Relaxed structures: CaMnCl6

In CaMnCl6, a fraction x of the Cl atoms was replaced by Br. Every composition used one cell of 8 atoms with 6 of these sites, and the atoms and the lattice relaxed.

CaMnBrCl5 (P1), spin-polarized, relaxed in rVV10:
8
Lattice="3.2375 -5.7275 -0.0901 3.2533 5.7365 0.0482 -2.1441 0.074 5.6815" pbc="T T T"
Cl 1.353 -1.932 1.26
Cl 4.126 -0.225 1.3
Br 1.018 2.166 1.556
Cl 0.178 -0.175 4.233
Cl 2.967 -1.865 4.32
Cl 3.42 2.308 4.308
Mn 1.089 -1.811 5.635
Ca 4.335 0.095 5.584

CaMnBr4Cl2 (C2), spin-polarized, relaxed in rVV10:
{"group": "C2", "cell": {"a": 6.744, "b": 11.634, "c": 6.174, "beta": 111.16}, "sites": [["Br", "4c", 0.22, 0.4869, 0.2625], ["Br", "4c", 0.2326, 0.1874, 0.2667], ["Ca", "2a", 0, 0.9952, 0], ["Cl", "4c", 0.2127, 0.3303, 0.7824], ["Mn", "2a", 0, 0.3342, 0]]}

CaMnBr5Cl (P1), spin-polarized, relaxed in rVV10:
8
Lattice="3.3599 -5.8219 -0.0663 3.4247 5.8585 0.0106 -2.253 0.0313 5.8887" pbc="T T T"
Ca 0.025 -0.019 0.17
Cl 1.457 -2.031 1.255
Br 4.227 -0.091 1.413
Br 1.078 2.256 1.557
Br 0.109 -0.165 4.324
Br 3.592 2.212 4.349
Br 3.127 -1.905 4.45
Mn 1.109 -1.888 5.83

CaMnBr6 (C2), spin-polarized, relaxed in rVV10:
{"group": "C2", "cell": {"a": 6.806, "b": 11.769, "c": 6.425, "beta": 110.89}, "sites": [["Br", "4c", 0.219, 0.3263, 0.7659], ["Br", "4c", 0.22, 0.4849, 0.2487], ["Br", "4c", 0.2356, 0.1896, 0.2547], ["Ca", "2a", 0, 0.0028, 0], ["Mn", "2a", 0, 0.3341, 0]]}
